Relaxed surfaces of FeLiO2 (I41/amd)

Miller indices refer to the conventional cell with roughly a = 4.0 Å, c = 8.7 Å. A slab's termination, or an adsorbate's site, needn't be the most stable one. Unless it was free, the lattice is the bulk crystal's, which may come from another functional.

A (110) slab with CO added as an adsorbate (1 C, 8 Fe, 8 Li and 17 O atoms), relaxed in r2SCAN+U with the first 12 atoms held:
34
Lattice="5.2127 0 0 2.0847 4.7966 0 0 0 24.1706" pbc="T T F"
O 2.514 3.344 5.807
Li 3.112 0.208 5.9
O 4.627 1.358 5.865
Fe 6.21 2.332 6.041
Li 2.172 4.792 7.138
O 1.96 1.189 7.247
Fe 3.613 2.46 7.167
O 5.335 3.566 7.248
Fe 2.62 0.005 8.732
O 4.293 1.128 8.683
O 3.004 3.688 8.672
Li 6.206 2.38 8.758
Fe 5.209 0.005 10.08
O 1.689 1.119 10.127
Li 3.639 2.397 10.093
O 5.606 3.68 10.13
O 4.565 1.285 11.543
O 2.731 3.517 11.545
Fe 1.043 2.397 11.592
Li 4.689 4.795 11.579
Li 0.031 0.019 12.914
Fe 3.636 2.394 12.945
O 1.959 1.273 12.993
O 5.335 3.511 13.004
O 4.294 1.196 14.405
O 3.004 3.629 14.43
Li 6.194 2.419 14.53
Fe 4.716 4.746 14.5
Fe 0.042 0.073 15.627
O 1.619 1.048 15.816
Li 3.183 2.181 15.824
O 5.819 3.861 15.87
C 4.538 2.538 17.577
O 5.132 2.713 18.52

A (110) slab with CO added as an adsorbate (1 C, 8 Fe, 8 Li and 17 O atoms), relaxed in r2SCAN+U with the first 12 atoms held:
34
Lattice="5.2127 0 0 2.0847 4.7966 0 0 0 24.1706" pbc="T T F"
O 2.514 3.344 5.807
Li 3.112 0.208 5.9
O 4.627 1.358 5.865
Fe 6.21 2.332 6.041
Li 2.172 4.792 7.138
O 1.96 1.189 7.247
Fe 3.613 2.46 7.167
O 5.335 3.566 7.248
Fe 2.62 0.005 8.732
O 4.293 1.128 8.683
O 3.004 3.688 8.672
Li 6.206 2.38 8.758
Fe 5.209 0.004 10.081
O 1.689 1.119 10.127
Li 3.64 2.398 10.094
O 5.607 3.68 10.13
O 4.565 1.285 11.544
O 2.731 3.518 11.545
Fe 1.044 2.396 11.592
Li 4.69 4.796 11.579
Li 0.027 0.018 12.917
Fe 3.636 2.395 12.945
O 1.96 1.273 12.992
O 5.336 3.511 13.003
O 4.297 1.196 14.407
O 3.003 3.629 14.43
Li 6.194 2.412 14.53
Fe 4.719 4.743 14.499
Fe 0.045 0.074 15.631
O 1.624 1.043 15.814
Li 3.17 2.181 15.818
O 5.823 3.858 15.867
C 4.463 2.596 17.594
O 5.044 2.786 18.54

A (110) slab (8 Fe, 8 Li and 16 O atoms), relaxed in r2SCAN+U with the first 12 atoms held:
32
Lattice="5.2127 0 0 2.0847 4.7966 0 0 0 24.1706" pbc="T T F"
O 2.514 3.344 5.807
Li 3.112 0.208 5.9
O 4.627 1.358 5.865
Fe 6.21 2.332 6.041
Li 2.172 4.792 7.138
O 1.96 1.189 7.247
Fe 3.613 2.46 7.167
O 5.335 3.566 7.248
Fe 2.62 0.005 8.732
O 4.293 1.128 8.683
O 3.004 3.688 8.672
Li 6.206 2.38 8.758
Fe 5.209 0.005 10.08
O 1.688 1.119 10.126
Li 3.64 2.398 10.093
O 5.606 3.68 10.13
O 4.565 1.284 11.546
O 2.731 3.519 11.544
Fe 1.044 2.396 11.594
Li 4.691 4.796 11.58
Li 0.034 0.018 12.916
Fe 3.633 2.395 12.941
O 1.961 1.274 12.99
O 5.335 3.512 13.002
O 4.294 1.211 14.423
O 3.006 3.63 14.428
Li 6.166 2.408 14.541
Fe 4.726 4.74 14.506
Fe 0.046 0.07 15.631
O 1.628 1.045 15.807
Li 3.144 2.189 15.771
O 5.825 3.856 15.867

A (110) slab with H2O added as an adsorbate (8 Fe, 2 H, 8 Li and 17 O atoms), relaxed in r2SCAN+U with the first 12 atoms held:
35
Lattice="5.2127 0 0 2.0847 4.7966 0 0 0 24.1706" pbc="T T F"
O 2.514 3.344 5.807
Li 3.112 0.208 5.9
O 4.627 1.358 5.865
Fe 6.21 2.332 6.041
Li 2.172 4.792 7.138
O 1.96 1.189 7.247
Fe 3.613 2.46 7.167
O 5.335 3.566 7.248
Fe 2.62 0.005 8.732
O 4.293 1.128 8.683
O 3.004 3.688 8.672
Li 6.206 2.38 8.758
Fe 5.21 0.004 10.089
O 1.69 1.119 10.129
Li 3.636 2.395 10.099
O 5.607 3.68 10.124
O 2.737 3.511 11.54
O 4.569 1.28 11.562
Fe 6.257 2.406 11.577
Li 4.673 4.787 11.565
Li 0.025 0 12.968
O 1.956 1.288 13.002
Fe 3.65 2.393 12.969
O 5.337 3.522 12.969
Fe 2.677 0.034 14.434
Li 6.115 2.272 14.446
O 3.039 3.656 14.37
O 4.324 1.14 14.487
O 5.607 3.695 15.74
Fe 2.089 4.462 15.801
O 1.479 1.013 15.864
Li 4.095 2.593 15.876
H 1.832 1.582 16.571
O 2.792 3.165 17.122
H 3.084 3.465 17.985

A (110) slab with H2O added as an adsorbate (8 Fe, 2 H, 8 Li and 17 O atoms), relaxed in r2SCAN+U with the first 12 atoms held:
35
Lattice="5.2127 0 0 2.0847 4.7966 0 0 0 24.1706" pbc="T T F"
O 2.514 3.344 5.807
Li 3.112 0.208 5.9
O 4.627 1.358 5.865
Fe 6.21 2.332 6.041
Li 2.172 4.792 7.138
O 1.96 1.189 7.247
Fe 3.613 2.46 7.167
O 5.335 3.566 7.248
Fe 2.62 0.005 8.732
O 4.293 1.128 8.683
O 3.004 3.688 8.672
Li 6.206 2.38 8.758
Fe 5.209 0.005 10.085
O 1.69 1.119 10.132
Li 3.632 2.394 10.097
O 5.608 3.68 10.124
O 4.564 1.285 11.545
O 2.728 3.515 11.549
Li 2.598 0.002 11.565
Fe 6.25 2.404 11.589
Li 7.28 4.793 12.938
O 1.96 1.289 13.013
Fe 3.657 2.404 12.959
O 5.327 3.531 12.967
Fe 2.585 0 14.445
O 4.313 1.161 14.399
O 2.995 3.621 14.44
Li 1.204 2.4 14.561
Fe 5.123 0.008 15.695
Li 4.176 2.639 15.845
O 5.697 3.719 15.753
O 1.556 0.906 15.931
H 2.637 1.144 16.748
O 3.618 1.424 17.147
H 3.62 1.348 18.101

A (110) slab with H2O added as an adsorbate (8 Fe, 2 H, 8 Li and 17 O atoms), relaxed in r2SCAN+U with the first 12 atoms held:
35
Lattice="5.2127 0 0 2.0847 4.7966 0 0 0 24.1706" pbc="T T F"
O 2.514 3.344 5.807
Li 3.112 0.208 5.9
O 4.627 1.358 5.865
Fe 6.21 2.332 6.041
Li 2.172 4.792 7.138
O 1.96 1.189 7.247
Fe 3.613 2.46 7.167
O 5.335 3.566 7.248
Fe 2.62 0.005 8.732
O 4.293 1.128 8.683
O 3.004 3.688 8.672
Li 6.206 2.38 8.758
Fe 5.21 0.003 10.089
O 1.688 1.118 10.129
Li 3.638 2.395 10.099
O 5.606 3.679 10.124
O 2.736 3.509 11.538
O 4.568 1.279 11.562
Fe 6.256 2.405 11.577
Li 4.673 4.787 11.564
Li 0.027 0.001 12.968
O 1.954 1.286 13.004
Fe 3.647 2.392 12.969
O 5.335 3.52 12.969
Fe 2.676 0.031 14.433
O 3.036 3.659 14.367
O 4.322 1.14 14.488
Li 6.112 2.272 14.45
O 5.604 3.69 15.741
Fe 2.086 4.463 15.804
O 1.483 1.014 15.865
Li 4.08 2.594 15.869
H 1.837 1.545 16.597
O 2.797 3.196 17.141
H 3.229 3.554 17.92
